Relaxed crystal structures

AgCu2AsTe4 (I-4), relaxed in r2SCAN:
{"group": "I-4", "cell": {"a": 6.102, "c": 12.06}, "sites": [["Cu", "2a", 0, 0, 0], ["As", "2b", 0, 0, 0.5], ["Cu", "2c", 0, 0.5, 0.25], ["Ag", "2d", 0, 0.5, 0.75], ["Te", "8g", 0.2455, 0.2725, 0.3745]]}

CuHg2BSe4 (I-4), relaxed in r2SCAN:
{"group": "I-4", "cell": {"a": 5.772, "c": 10.766}, "sites": [["Cu", "2a", 0, 0, 0], ["Hg", "2b", 0, 0, 0.5], ["Hg", "2c", 0, 0.5, 0.25], ["B", "2d", 0, 0.5, 0.75], ["Se", "8g", 0.1837, 0.2766, 0.8656]]}

CuHg2BSe4 (I-42m), relaxed in r2SCAN:
{"group": "I-42m", "cell": {"a": 5.594, "c": 11.59}, "sites": [["Cu", "2a", 0, 0, 0], ["B", "2b", 0, 0, 0.5], ["Hg", "4d", 0, 0.5, 0.25], ["Se", "8i", 0.2224, 0.2224, 0.4024]]}
